Relaxed structures from a DFT study of these cases:
- Si on Zr's site in ZrSi2 (Cmcm)
- interstitial Si in ZrSi2 (Cmcm)
- interstitial Zr in ZrSi2 (Cmcm)
- off-center Zr on Si's site in ZrSi2 (Cmcm)
- Zr vacancy in ZrSi2 (Cmcm)
- Si vacancy in ZrSi2 (Cmcm)

They can include metastable forms and reference structures, such as a clean host or a free molecule. Learned potentials proposed many of the starting structures, and made any amorphous part.

A periodic cell (Si144Zr73), relaxed in r2SCAN:
217
Lattice="-11.0661 0 10.9963 -11.0661 0 -10.9963 0 -14.8708 10.9963" pbc="T T T"
Si -12.91 -0.347 -8.379
Si -9.206 -0.764 -8.234
Si -9.183 -3.715 -6.378
Zr -11.074 -1.571 -6.423
Si -12.91 -3.757 -6.158
Si -11.063 -8.203 -4.59
Zr -12.91 -5.887 -4.554
Zr -9.219 -5.861 -4.582
Si -11.029 -3.718 -4.55
Si -16.605 -0.802 -4.567
Si -12.91 -0.776 -4.552
Si -9.216 -0.802 -4.567
Si -5.534 -0.801 -4.597
Si -11.061 -6.682 -2.744
Si -16.608 -3.722 -2.73
Si -12.91 -3.72 -2.722
Si -9.213 -3.722 -2.73
Zr -14.755 -1.581 -2.737
Zr -11.065 -1.581 -2.737
Zr -7.382 -1.591 -2.75
Si -3.723 -3.702 -0.955
Si -14.749 -8.231 -0.918
Si -11.071 -8.231 -0.918
Si -7.377 -8.206 -0.918
Zr -16.593 -5.872 -0.916
Zr -12.91 -5.877 -0.913
Zr -9.227 -5.872 -0.916
Zr -5.535 -5.853 -0.92
Si -18.421 -3.727 -0.925
Si -14.751 -3.732 -0.909
Si -11.069 -3.732 -0.909
Si -7.399 -3.727 -0.925
Si -20.282 -0.772 -0.933
Si -16.597 -0.768 -0.91
Si -12.91 -0.767 -0.909
Si -9.224 -0.768 -0.91
Si -5.539 -0.772 -0.933
Si -1.844 -0.494 -0.818
Zr -12.91 -13.168 0.895
Si -10.959 -11.186 0.914
Zr -12.91 -9.105 0.914
Zr -9.222 -9.022 0.914
Si -14.746 -6.698 0.915
Si -11.075 -6.698 0.915
Si -7.384 -6.671 0.91
Si -20.256 -3.701 0.878
Si -16.589 -3.721 0.915
Si -12.91 -3.723 0.918
Si -9.231 -3.721 0.915
Si -5.565 -3.701 0.878
Zr -18.432 -1.578 0.912
Zr -14.752 -1.58 0.915
Zr -11.069 -1.58 0.915
Zr -7.389 -1.578 0.912
Zr -3.681 -1.552 0.921
Zr -7.375 -13.297 2.746
Si -18.438 -8.202 2.746
Si -14.748 -8.223 2.749
Si -11.073 -8.223 2.749
Si -7.383 -8.202 2.746
Si -3.68 -8.181 2.744
Zr -20.26 -5.882 2.747
Zr -16.588 -5.872 2.745
Zr -12.91 -5.875 2.746
Zr -9.233 -5.872 2.745
Zr -5.56 -5.882 2.747
Zr -1.844 -5.734 2.745
Si -21.856 -3.749 2.746
Si -18.408 -3.728 2.744
Si -14.746 -3.731 2.745
Si -11.075 -3.731 2.745
Si -7.413 -3.728 2.744
Si -3.965 -3.749 2.746
Si -1.844 -2.722 2.739
Si -16.597 -0.769 2.742
Si -12.91 -0.764 2.739
Si -9.224 -0.769 2.742
Si -9.194 -11.147 2.766
Si -5.549 -0.764 2.763
Zr -14.891 -13.299 2.926
Zr -10.93 -13.299 2.926
Si -12.91 -11.184 2.864
Si -9.17 -14.139 4.636
Si -14.773 -11.132 4.626
Si -11.047 -11.132 4.626
Si -7.366 -11.142 4.588
Zr -16.604 -9.001 4.589
Zr -12.91 -9.018 4.592
Zr -9.217 -9.001 4.589
Zr -5.531 -9 4.574
Si -18.433 -6.67 4.584
Si -14.751 -6.676 4.579
Si -11.07 -6.676 4.579
Si -7.387 -6.67 4.584
Si -3.681 -6.657 4.576
Si -16.585 -3.724 4.576
Si -12.91 -3.72 4.571
Si -9.236 -3.724 4.576
Si -5.572 -3.715 4.618
Zr -18.43 -1.595 4.582
Zr -14.752 -1.58 4.571
Zr -11.069 -1.58 4.571
Zr -7.391 -1.595 4.582
Zr -3.68 -1.571 4.573
Si -12.91 -14.085 4.673
Zr -18.444 -13.294 6.413
Zr -7.377 -13.294 6.413
Zr -3.698 -13.298 6.379
Si -12.91 -11.161 6.444
Si -16.612 -11.149 6.432
Si -9.209 -11.149 6.432
Si -5.543 -11.148 6.392
Si -18.443 -8.205 6.414
Si -14.755 -8.206 6.417
Si -11.066 -8.206 6.417
Si -7.378 -8.205 6.414
Si -3.692 -8.203 6.406
Zr -16.596 -5.864 6.414
Zr -12.91 -5.862 6.41
Zr -9.225 -5.864 6.414
Zr -5.536 -5.861 6.414
Si -18.424 -3.732 6.424
Si -14.753 -3.719 6.411
Si -11.068 -3.719 6.411
Si -7.397 -3.732 6.424
Si -3.726 -3.718 6.446
Si -12.91 -0.779 6.386
Si -9.221 -0.801 6.399
Zr -14.772 -13.297 6.454
Zr -11.049 -13.297 6.454
Si -5.585 -14.134 8.193
Si -18.432 -11.144 8.24
Si -7.388 -11.144 8.24
Si -3.708 -11.134 8.199
Zr -20.281 -9.001 8.238
Zr -16.599 -9.004 8.25
Zr -9.222 -9.004 8.25
Zr -5.539 -9.001 8.238
Zr -1.844 -9.014 8.233
Si -18.443 -6.664 8.247
Si -14.76 -6.667 8.242
Si -11.061 -6.667 8.242
Si -7.378 -6.664 8.247
Si -16.602 -3.71 8.227
Si -12.91 -3.702 8.224
Si -9.219 -3.71 8.227
Zr -14.746 -1.557 8.243
Zr -11.075 -1.557 8.243
Zr -7.373 -1.591 8.246
Si -16.608 -14.111 8.257
Si -12.91 -14.098 8.268
Si -9.212 -14.111 8.257
Si -14.756 -11.142 8.262
Si -11.065 -11.142 8.262
Zr -12.91 -9.002 8.254
Si -3.693 -6.682 8.252
Zr -21.996 -13.308 9.898
Zr -3.824 -13.308 9.898
Si -1.844 -11.182 9.951
Zr -12.91 -5.88 10.048
Si -11.031 -3.702 10.042
Zr -18.442 -13.299 10.082
Zr -14.761 -13.294 10.085
Zr -11.06 -13.294 10.085
Zr -7.379 -13.299 10.082
Si -20.263 -11.15 10.058
Si -16.598 -11.152 10.084
Si -12.91 -11.154 10.087
Si -9.223 -11.152 10.084
Si -5.558 -11.15 10.058
Si -14.757 -8.197 10.081
Si -11.064 -8.197 10.081
Si -7.377 -8.206 10.078
Zr -9.22 -5.853 10.077
Si -12.91 -3.741 11.635
Si -20.307 -14.124 11.906
Si -16.599 -14.101 11.914
Si -12.91 -14.098 11.912
Si -9.222 -14.101 11.914
Si -5.514 -14.124 11.906
Si -3.795 -11.186 11.91
Si -18.427 -11.147 11.911
Si -14.753 -11.142 11.914
Si -11.068 -11.142 11.914
Si -7.394 -11.147 11.911
Zr -16.594 -9.002 11.913
Zr -12.91 -9 11.91
Zr -9.227 -9.002 11.913
Zr -5.532 -9.022 11.91
Si -14.747 -6.654 11.913
Si -11.074 -6.654 11.913
Si -7.371 -6.671 11.907
Zr -11.073 -1.552 11.918
Zr -14.758 -13.294 13.742
Zr -11.062 -13.294 13.742
Zr -7.38 -13.297 13.742
Si -16.595 -11.153 13.74
Si -12.91 -11.154 13.737
Si -9.225 -11.153 13.74
Si -11.075 -8.181 13.741
Si -5.561 -11.147 13.763
Si -16.603 -14.112 15.569
Si -12.91 -14.104 15.559
Si -9.218 -14.112 15.569
Si -5.585 -14.139 15.632
Si -14.755 -11.139 15.563
Si -11.066 -11.139 15.563
Si -7.389 -11.142 15.584
Zr -12.91 -8.999 15.568
Zr -9.224 -9 15.57
Si -11.074 -6.657 15.572
Zr -11.057 -13.298 17.375
Si -12.91 -11.16 17.377
Si -9.212 -11.148 17.388
Si -12.91 -14.117 19.181
Si -9.17 -14.134 19.19
Si -11.047 -11.134 19.196

A periodic cell (Si145Zr72), relaxed in r2SCAN:
217
Lattice="-11.0661 0 10.9963 -11.0661 0 -10.9963 0 -14.8708 10.9963" pbc="T T T"
Si -12.906 -0.772 -8.248
Si -9.221 -0.778 -8.245
Si -9.222 -3.715 -6.415
Zr -11.066 -1.578 -6.414
Si -11.069 -8.207 -4.581
Zr -12.9 -5.854 -4.594
Zr -9.223 -5.861 -4.581
Si -11.061 -3.719 -4.583
Si -7.378 -3.72 -4.579
Si -16.6 -0.776 -4.579
Si -12.91 -0.776 -4.579
Si -9.223 -0.778 -4.584
Si -5.538 -0.772 -4.581
Si -11.065 -6.672 -2.754
Si -12.908 -3.707 -2.754
Si -9.22 -3.713 -2.75
Zr -11.068 -1.577 -2.75
Si -5.533 -3.71 -2.747
Zr -14.755 -1.577 -2.75
Zr -7.375 -1.574 -2.748
Zr -11.03 -13.329 -0.916
Si -12.591 -11.195 -0.916
Si -11.057 -8.199 -0.916
Si -7.375 -8.199 -0.916
Si -14.755 -7.959 -0.916
Zr -9.221 -5.858 -0.916
Zr -5.532 -5.857 -0.916
Zr -16.607 -5.842 -0.916
Zr -12.903 -5.842 -0.916
Si -14.755 -3.711 -0.916
Si -11.06 -3.718 -0.916
Si -7.375 -3.721 -0.916
Si -3.689 -3.719 -0.916
Si -20.28 -0.776 -0.916
Si -16.597 -0.767 -0.916
Si -12.913 -0.767 -0.916
Si -9.23 -0.776 -0.916
Si -5.525 -0.752 -0.916
Si -1.852 -0.752 -0.916
Zr -12.923 -9.023 0.904
Zr -9.212 -9.009 0.919
Si -11.065 -6.672 0.921
Si -7.376 -6.663 0.915
Si -20.289 -3.713 0.918
Si -16.602 -3.707 0.921
Si -12.908 -3.707 0.921
Si -9.22 -3.713 0.918
Si -5.533 -3.71 0.914
Si -1.845 -3.71 0.914
Zr -18.442 -1.577 0.917
Zr -14.755 -1.577 0.917
Zr -11.068 -1.577 0.917
Zr -7.375 -1.574 0.915
Zr -3.689 -1.57 0.918
Si -11.015 -11.152 0.956
Si -14.755 -6.574 0.961
Si -14.755 -11.199 1.222
Zr -7.376 -13.299 2.749
Si -18.441 -8.207 2.748
Si -14.755 -8.185 2.75
Si -11.069 -8.207 2.748
Si -7.375 -8.2 2.747
Si -3.689 -8.2 2.747
Zr -20.287 -5.861 2.748
Zr -9.223 -5.861 2.748
Zr -5.534 -5.857 2.746
Zr -1.843 -5.857 2.746
Si -7.378 -3.72 2.747
Si -3.689 -3.719 2.746
Si -16.6 -0.776 2.746
Si -12.91 -0.776 2.746
Si -5.538 -0.772 2.748
Zr -14.755 -13.331 2.788
Zr -11.059 -13.296 2.753
Si -12.868 -11.158 2.792
Si -9.2 -11.155 2.761
Zr -16.61 -5.854 2.762
Zr -12.9 -5.854 2.762
Si -18.448 -3.719 2.75
Si -14.755 -3.718 2.754
Si -11.061 -3.719 2.75
Si -9.223 -0.778 2.751
Si -12.901 -14.113 4.589
Si -9.222 -14.108 4.582
Si -18.456 -11.147 4.6
Si -14.755 -11.149 4.61
Si -11.053 -11.147 4.6
Si -7.39 -11.147 4.563
Zr -16.599 -9.007 4.586
Zr -12.91 -9.007 4.586
Zr -9.222 -9.005 4.582
Zr -5.533 -9.007 4.577
Si -18.447 -6.669 4.585
Si -14.755 -6.657 4.589
Si -11.063 -6.669 4.585
Si -7.381 -6.669 4.579
Si -3.689 -6.657 4.575
Si -16.599 -3.711 4.587
Si -12.911 -3.711 4.587
Si -9.222 -3.715 4.582
Si -5.533 -3.711 4.577
Si -1.845 -3.711 4.577
Zr -18.444 -1.578 4.581
Zr -14.755 -1.572 4.583
Zr -11.066 -1.578 4.581
Zr -7.378 -1.578 4.582
Zr -3.689 -1.572 4.581
Zr -18.442 -13.299 6.415
Zr -14.755 -13.3 6.42
Zr -11.067 -13.299 6.415
Zr -7.384 -13.296 6.411
Zr -3.689 -13.331 6.376
Si -20.266 -11.155 6.402
Si -16.598 -11.157 6.422
Si -12.912 -11.157 6.422
Si -9.243 -11.155 6.402
Si -5.575 -11.158 6.372
Si -18.441 -8.2 6.417
Si -14.755 -8.2 6.416
Si -11.068 -8.2 6.417
Si -7.375 -8.207 6.416
Si -3.689 -8.185 6.414
Zr -16.6 -5.857 6.418
Zr -12.909 -5.857 6.418
Zr -9.221 -5.861 6.416
Zr -5.544 -5.854 6.402
Si -14.755 -3.719 6.418
Si -11.065 -3.72 6.417
Si -7.382 -3.719 6.414
Si -3.689 -3.718 6.41
Si -12.906 -0.772 6.415
Si -9.221 -0.778 6.413
Si -3.689 -11.199 7.942
Si -16.597 -14.105 8.247
Si -12.912 -14.105 8.247
Si -9.234 -14.116 8.242
Si -5.528 -14.098 8.249
Si -22.081 -11.152 8.207
Si -7.428 -11.152 8.207
Si -18.431 -11.15 8.248
Si -11.078 -11.15 8.248
Zr -20.278 -9.009 8.245
Zr -16.596 -9.007 8.248
Zr -12.913 -9.007 8.248
Zr -9.232 -9.009 8.245
Si -18.442 -6.663 8.249
Si -14.755 -6.663 8.248
Si -11.068 -6.663 8.249
Si -7.378 -6.672 8.243
Si -3.689 -6.574 8.203
Si -12.911 -3.71 8.25
Si -9.223 -3.713 8.246
Si -5.536 -3.707 8.242
Zr -14.755 -1.57 8.246
Zr -11.068 -1.574 8.249
Zr -7.376 -1.577 8.246
Si -14.755 -11.148 8.251
Zr -5.521 -9.023 8.259
Zr -1.857 -9.023 8.259
Zr -18.435 -13.3 10.08
Zr -14.755 -13.298 10.08
Zr -11.074 -13.3 10.08
Zr -7.413 -13.329 10.08
Zr -3.689 -13.176 10.08
Si -20.249 -11.158 10.08
Si -16.592 -11.156 10.08
Si -12.918 -11.156 10.08
Si -9.26 -11.158 10.08
Si -5.852 -11.195 10.08
Si -3.689 -10.308 10.08
Si -14.755 -8.197 10.08
Si -11.068 -8.199 10.08
Si -7.386 -8.199 10.08
Zr -12.911 -5.857 10.08
Zr -9.223 -5.858 10.08
Si -11.069 -3.721 10.08
Si -7.384 -3.718 10.08
Si -20.276 -14.116 11.917
Si -16.597 -14.105 11.913
Si -12.912 -14.105 11.913
Si -9.234 -14.116 11.917
Si -5.528 -14.098 11.911
Si -1.85 -14.098 11.911
Si -18.431 -11.15 11.912
Si -14.755 -11.148 11.909
Si -11.078 -11.15 11.912
Zr -16.596 -9.007 11.912
Zr -12.913 -9.007 11.912
Zr -9.232 -9.009 11.915
Zr -5.521 -9.023 11.9
Si -14.755 -6.663 11.912
Si -11.068 -6.663 11.911
Si -7.378 -6.672 11.917
Zr -11.068 -1.574 11.911
Si -7.428 -11.152 11.953
Zr -14.755 -13.3 13.74
Zr -11.067 -13.299 13.745
Zr -7.384 -13.296 13.749
Si -16.598 -11.157 13.738
Si -12.912 -11.157 13.738
Si -11.068 -8.2 13.743
Si -11.065 -3.72 13.743
Si -9.243 -11.155 13.758
Si -5.575 -11.158 13.788
Si -16.608 -14.113 15.571
Si -12.901 -14.113 15.571
Si -9.222 -14.108 15.578
Si -5.542 -14.113 15.586
Si -14.755 -11.149 15.55
Si -11.053 -11.147 15.56
Zr -12.91 -9.007 15.574
Zr -9.222 -9.005 15.578
Si -11.063 -6.669 15.575
Zr -11.059 -13.296 17.407
Si -12.868 -11.158 17.368
Si -12.916 -14.098 19.245
Si -9.21 -14.116 19.239

A periodic cell (Si145Zr72), relaxed in r2SCAN:
217
Lattice="-11.0661 0 10.9963 -11.0661 0 -10.9963 0 -14.8708 10.9963" pbc="T T T"
Si -12.91 -0.86 -8.204
Si -9.221 -0.762 -8.244
Si -12.91 -3.716 -6.412
Zr -11.055 -1.581 -6.404
Si -11.057 -8.192 -4.591
Zr -12.91 -5.862 -4.583
Zr -9.222 -5.856 -4.584
Si -11.066 -3.723 -4.578
Si -16.603 -0.766 -4.58
Si -12.91 -0.777 -4.576
Si -9.218 -0.766 -4.58
Si -5.536 -0.766 -4.587
Si -5.538 -3.715 -2.752
Si -11.062 -6.662 -2.75
Si -12.91 -3.715 -2.748
Si -9.221 -3.714 -2.748
Zr -14.756 -1.577 -2.748
Zr -11.065 -1.577 -2.748
Zr -7.376 -1.574 -2.75
Si -1.844 -0.86 -0.963
Zr -11.078 -13.282 -0.906
Si -14.749 -8.208 -0.916
Si -11.071 -8.208 -0.916
Si -7.365 -8.189 -0.923
Zr -16.597 -5.861 -0.917
Zr -12.91 -5.865 -0.919
Zr -9.224 -5.861 -0.917
Zr -5.532 -5.857 -0.919
Si -14.754 -3.724 -0.916
Si -11.066 -3.724 -0.916
Si -7.379 -3.721 -0.919
Si -20.287 -0.762 -0.923
Si -16.597 -0.771 -0.916
Si -12.91 -0.771 -0.917
Si -9.223 -0.771 -0.916
Si -5.534 -0.762 -0.923
Si -12.91 -11.997 0.915
Si -10.747 -11.111 0.915
Zr -12.91 -9.129 0.915
Zr -9.186 -8.976 0.915
Si -14.747 -6.683 0.915
Si -11.074 -6.683 0.915
Si -7.369 -6.658 0.915
Si -20.281 -3.717 0.915
Si -16.597 -3.714 0.915
Si -12.91 -3.716 0.915
Si -9.224 -3.714 0.915
Si -5.54 -3.717 0.915
Zr -18.442 -1.577 0.915
Zr -14.754 -1.577 0.915
Zr -11.067 -1.577 0.915
Zr -7.378 -1.577 0.915
Zr -3.696 -1.592 0.915
Zr -14.743 -13.282 2.735
Zr -11.078 -13.282 2.735
Zr -7.368 -13.296 2.75
Si -14.749 -8.208 2.746
Si -11.071 -8.208 2.746
Si -3.687 -8.2 2.748
Zr -20.289 -5.857 2.748
Zr -16.597 -5.861 2.746
Zr -12.91 -5.865 2.749
Zr -9.224 -5.861 2.746
Zr -5.532 -5.857 2.748
Zr -1.844 -5.858 2.748
Si -18.442 -3.721 2.749
Si -14.754 -3.724 2.745
Si -11.066 -3.724 2.745
Si -7.379 -3.721 2.749
Si -16.597 -0.771 2.746
Si -12.91 -0.771 2.747
Si -9.223 -0.771 2.746
Si -9.171 -11.153 2.787
Si -18.455 -8.189 2.752
Si -7.365 -8.189 2.752
Si -3.691 -3.727 2.752
Si -5.534 -0.762 2.752
Si -12.91 -11.106 3.053
Si -12.91 -14.12 4.581
Si -9.224 -14.098 4.579
Si -14.797 -11.147 4.623
Si -11.024 -11.147 4.623
Si -7.356 -11.15 4.592
Zr -16.606 -9.009 4.584
Zr -12.91 -8.974 4.619
Zr -9.215 -9.009 4.584
Zr -5.532 -9.006 4.58
Si -18.445 -6.656 4.582
Si -14.759 -6.662 4.579
Si -11.061 -6.662 4.579
Si -7.376 -6.656 4.582
Si -3.689 -6.659 4.577
Si -20.283 -3.715 4.581
Si -16.6 -3.714 4.578
Si -12.91 -3.715 4.577
Si -9.221 -3.714 4.578
Si -5.538 -3.715 4.581
Zr -18.444 -1.574 4.579
Zr -14.756 -1.577 4.577
Zr -11.065 -1.577 4.577
Zr -7.376 -1.574 4.579
Zr -3.7 -1.581 4.593
Zr -18.443 -13.3 6.413
Zr -14.755 -13.298 6.417
Zr -11.066 -13.298 6.417
Zr -7.377 -13.3 6.413
Zr -3.689 -13.298 6.408
Si -16.612 -11.158 6.431
Si -12.91 -11.156 6.441
Si -9.209 -11.158 6.431
Si -5.546 -11.158 6.394
Si -18.443 -8.197 6.413
Si -14.764 -8.192 6.42
Si -11.057 -8.192 6.42
Si -7.377 -8.197 6.413
Si -3.698 -8.192 6.405
Zr -16.599 -5.856 6.413
Zr -12.91 -5.862 6.412
Zr -9.221 -5.856 6.413
Zr -5.533 -5.856 6.412
Si -18.443 -3.719 6.413
Si -14.755 -3.723 6.408
Si -11.066 -3.723 6.408
Si -7.377 -3.719 6.413
Si -3.689 -3.723 6.418
Si -12.91 -0.777 6.406
Si -9.218 -0.766 6.409
Si -16.597 -14.105 8.248
Si -12.91 -14.106 8.247
Si -9.224 -14.105 8.248
Si -5.53 -14.098 8.247
Si -22.09 -11.147 8.203
Si -18.422 -11.15 8.233
Si -7.399 -11.15 8.233
Si -3.731 -11.147 8.203
Zr -20.281 -9.009 8.242
Zr -16.598 -9.006 8.246
Zr -9.223 -9.006 8.246
Zr -5.54 -9.009 8.242
Zr -1.844 -8.974 8.207
Si -18.442 -6.656 8.244
Si -14.755 -6.659 8.248
Si -11.066 -6.659 8.248
Si -7.378 -6.656 8.244
Si -3.693 -6.662 8.246
Si -12.91 -3.716 8.241
Si -9.217 -3.715 8.245
Si -5.534 -3.714 8.248
Zr -14.766 -1.581 8.233
Zr -11.055 -1.581 8.233
Zr -7.378 -1.574 8.247
Si -14.753 -11.148 8.253
Si -11.067 -11.148 8.253
Zr -12.91 -9.005 8.251
Si -1.844 -11.106 9.773
Si -20.237 -11.153 10.038
Si -5.584 -11.153 10.038
Zr -18.434 -13.296 10.076
Zr -14.752 -13.298 10.079
Zr -11.069 -13.298 10.079
Zr -7.387 -13.296 10.076
Zr -3.677 -13.282 10.09
Si -16.587 -11.155 10.078
Si -12.91 -11.157 10.082
Si -9.234 -11.155 10.078
Si -14.753 -8.2 10.078
Si -11.068 -8.2 10.078
Si -7.389 -8.189 10.073
Zr -12.91 -5.858 10.077
Zr -9.223 -5.857 10.077
Si -14.757 -3.727 10.073
Si -11.063 -3.727 10.073
Si -7.376 -3.721 10.077
Si -1.844 -14.346 11.911
Si -20.279 -14.106 11.911
Si -16.597 -14.106 11.911
Si -12.91 -14.108 11.911
Si -9.224 -14.106 11.911
Si -5.542 -14.106 11.911
Si -18.405 -11.147 11.911
Si -14.748 -11.149 11.911
Si -11.073 -11.149 11.911
Si -7.416 -11.147 11.911
Si -4.008 -11.111 11.911
Zr -16.591 -9.005 11.911
Zr -12.91 -9.007 11.911
Zr -9.23 -9.005 11.911
Zr -5.569 -8.976 11.911
Si -14.753 -6.667 11.911
Si -11.068 -6.667 11.911
Si -7.385 -6.658 11.911
Si -12.91 -3.724 11.911
Zr -11.059 -1.592 11.911
Zr -14.752 -13.298 13.743
Zr -11.069 -13.298 13.743
Zr -7.387 -13.296 13.746
Si -16.587 -11.155 13.743
Si -12.91 -11.157 13.74
Si -9.234 -11.155 13.743
Si -11.068 -8.2 13.744
Si -11.063 -3.727 13.749
Si -5.584 -11.153 13.784
Si -16.597 -14.105 15.574
Si -12.91 -14.106 15.575
Si -9.224 -14.105 15.574
Si -5.53 -14.098 15.575
Si -14.753 -11.148 15.569
Si -11.067 -11.148 15.569
Si -7.399 -11.15 15.589
Zr -12.91 -9.005 15.571
Zr -9.223 -9.006 15.576
Si -11.066 -6.659 15.574
Zr -11.066 -13.298 17.405
Si -12.91 -11.156 17.381
Si -9.209 -11.158 17.39
Si -12.91 -14.12 19.241
Si -9.224 -14.098 19.243

A periodic cell (Si144Zr71), relaxed in r2SCAN:
215
Lattice="-11.0661 0 10.9963 -11.0661 0 -10.9963 0 -14.8708 10.9963" pbc="T T T"
Si -12.9 -0.699 -8.289
Si -9.221 -0.771 -8.244
Si -9.222 -3.712 -6.415
Zr -11.07 -1.572 -6.42
Si -11.07 -8.211 -4.581
Zr -12.912 -5.864 -4.582
Zr -9.223 -5.86 -4.581
Si -11.067 -3.723 -4.585
Si -7.376 -3.717 -4.577
Si -16.597 -0.772 -4.584
Si -12.912 -0.772 -4.584
Si -9.222 -0.771 -4.585
Si -5.544 -0.699 -4.54
Si -9.215 -3.708 -2.75
Zr -14.755 -1.578 -2.751
Si -11.062 -11.153 -2.741
Si -11.07 -6.681 -2.748
Si -12.911 -3.718 -2.749
Si -5.533 -3.704 -2.744
Zr -11.069 -1.578 -2.748
Zr -7.381 -1.571 -2.735
Zr -11.067 -13.301 -0.916
Si -9.233 -11.159 -0.916
Si -14.755 -8.228 -0.916
Si -11.07 -8.222 -0.916
Si -7.378 -8.198 -0.916
Zr -16.597 -5.87 -0.916
Zr -12.913 -5.87 -0.916
Zr -9.225 -5.864 -0.916
Zr -5.533 -5.858 -0.916
Si -14.755 -3.728 -0.916
Si -11.067 -3.726 -0.916
Si -7.378 -3.722 -0.916
Si -3.689 -3.71 -0.916
Si -20.284 -0.775 -0.916
Si -16.598 -0.767 -0.916
Si -12.911 -0.767 -0.916
Si -9.225 -0.775 -0.916
Si -5.499 -0.672 -0.916
Si -1.878 -0.672 -0.916
Si -11.062 -11.153 0.908
Si -7.377 -11.147 0.916
Zr -12.916 -9.038 0.91
Zr -9.219 -9.009 0.918
Si -14.755 -6.689 0.917
Si -11.07 -6.681 0.915
Si -7.378 -6.663 0.916
Si -16.599 -3.718 0.917
Si -12.911 -3.718 0.917
Si -9.215 -3.708 0.918
Si -5.533 -3.704 0.912
Si -1.844 -3.704 0.912
Zr -18.441 -1.578 0.916
Zr -14.755 -1.578 0.918
Zr -11.069 -1.578 0.916
Zr -7.381 -1.571 0.903
Zr -3.689 -1.559 0.923
Zr -11.074 -13.305 2.74
Zr -7.38 -13.297 2.744
Si -9.231 -11.161 2.744
Si -18.439 -8.211 2.748
Si -14.755 -8.225 2.748
Si -11.07 -8.211 2.748
Si -7.378 -8.2 2.748
Si -3.689 -8.198 2.746
Zr -20.286 -5.86 2.749
Zr -16.597 -5.864 2.749
Zr -12.912 -5.864 2.749
Zr -9.223 -5.86 2.749
Zr -5.533 -5.859 2.749
Zr -1.844 -5.859 2.749
Si -7.376 -3.717 2.744
Si -3.689 -3.71 2.733
Si -5.544 -0.699 2.708
Zr -14.755 -13.29 2.775
Si -16.595 -11.158 2.756
Si -12.914 -11.158 2.756
Si -18.442 -3.723 2.752
Si -14.755 -3.72 2.757
Si -11.067 -3.723 2.752
Si -16.597 -0.772 2.752
Si -12.912 -0.772 2.752
Si -9.222 -0.771 2.752
Si -12.903 -14.11 4.585
Si -9.222 -14.094 4.582
Si -11.069 -11.151 4.575
Si -7.374 -11.151 4.589
Si -14.755 -11.14 4.583
Si -3.689 -11.14 4.581
Zr -16.601 -9.007 4.587
Zr -12.908 -9.007 4.587
Zr -9.222 -9.014 4.582
Zr -5.535 -9.007 4.577
Si -18.444 -6.669 4.58
Si -14.755 -6.673 4.578
Si -11.066 -6.669 4.58
Si -7.378 -6.669 4.583
Si -3.689 -6.673 4.586
Si -16.596 -3.708 4.586
Si -12.914 -3.708 4.586
Si -9.222 -3.712 4.582
Si -5.53 -3.708 4.577
Si -1.848 -3.708 4.577
Zr -18.44 -1.572 4.588
Zr -14.755 -1.561 4.6
Zr -11.07 -1.572 4.588
Zr -7.373 -1.572 4.576
Zr -3.689 -1.561 4.564
Zr -18.446 -13.297 6.419
Zr -14.755 -13.294 6.411
Zr -11.064 -13.297 6.419
Zr -7.369 -13.305 6.423
Zr -3.689 -13.29 6.389
Si -16.602 -11.156 6.418
Si -12.907 -11.156 6.418
Si -9.212 -11.161 6.419
Si -5.529 -11.158 6.407
Si -18.445 -8.2 6.416
Si -14.755 -8.198 6.417
Si -11.065 -8.2 6.416
Si -7.373 -8.211 6.415
Si -3.689 -8.225 6.416
Zr -16.599 -5.859 6.414
Zr -12.91 -5.859 6.414
Zr -9.22 -5.86 6.415
Zr -5.531 -5.864 6.414
Si -14.755 -3.71 6.431
Si -11.067 -3.717 6.42
Si -7.376 -3.723 6.411
Si -3.689 -3.72 6.406
Si -9.221 -0.771 6.411
Si -12.9 -0.699 6.456
Si -16.598 -14.106 8.245
Si -12.911 -14.106 8.245
Si -9.215 -14.111 8.247
Si -18.443 -11.147 8.248
Si -14.755 -11.147 8.247
Si -11.066 -11.147 8.248
Zr -20.285 -9.009 8.246
Zr -16.599 -9.008 8.248
Zr -12.91 -9.008 8.248
Zr -9.224 -9.009 8.246
Si -18.444 -6.663 8.247
Si -14.755 -6.659 8.247
Si -11.065 -6.663 8.247
Si -7.373 -6.681 8.248
Si -3.689 -6.689 8.247
Si -9.228 -3.708 8.246
Si -5.533 -3.718 8.247
Zr -14.755 -1.559 8.241
Zr -7.375 -1.578 8.248
Si -5.401 -13.977 8.321
Si -7.381 -11.153 8.255
Si -3.689 -11.244 8.301
Zr -5.528 -9.038 8.253
Zr -1.85 -9.038 8.253
Si -12.91 -3.704 8.252
Zr -11.063 -1.571 8.261
Zr -18.448 -13.296 10.08
Zr -14.755 -13.296 10.08
Zr -11.062 -13.296 10.08
Zr -7.376 -13.301 10.08
Si -16.601 -11.157 10.08
Si -12.908 -11.157 10.08
Si -9.211 -11.159 10.08
Si -5.486 -11.241 10.08
Si -1.892 -11.241 10.08
Si -14.755 -8.196 10.08
Si -11.065 -8.198 10.08
Si -7.374 -8.222 10.08
Zr -12.911 -5.858 10.08
Zr -9.218 -5.864 10.08
Si -11.066 -3.722 10.08
Si -7.376 -3.726 10.08
Si -5.401 -13.977 11.839
Si -1.976 -13.977 11.839
Si -20.294 -14.111 11.913
Si -16.598 -14.106 11.915
Si -12.911 -14.106 11.915
Si -9.215 -14.111 11.913
Si -7.381 -11.153 11.905
Si -3.689 -11.244 11.859
Si -14.755 -11.147 11.913
Si -11.066 -11.147 11.912
Zr -16.599 -9.008 11.911
Zr -12.91 -9.008 11.911
Zr -9.224 -9.009 11.914
Zr -5.528 -9.038 11.907
Si -14.755 -6.659 11.913
Si -11.065 -6.663 11.913
Si -7.373 -6.681 11.912
Si -9.228 -3.708 11.914
Zr -11.063 -1.571 11.899
Zr -14.755 -13.294 13.748
Zr -11.064 -13.297 13.74
Zr -7.369 -13.305 13.737
Si -16.602 -11.156 13.742
Si -12.907 -11.156 13.742
Si -9.212 -11.161 13.741
Si -11.065 -8.2 13.744
Si -11.067 -3.717 13.74
Si -16.607 -14.11 15.574
Si -12.903 -14.11 15.574
Si -9.222 -14.094 15.578
Si -5.541 -14.11 15.582
Si -11.069 -11.151 15.585
Si -7.374 -11.151 15.571
Zr -12.908 -9.007 15.573
Zr -9.222 -9.014 15.578
Si -11.066 -6.669 15.58
Zr -11.074 -13.305 17.42
Si -12.914 -11.158 17.404
Si -9.231 -11.161 17.416
Si -9.228 -14.111 19.243
Si -13.042 -13.977 19.318
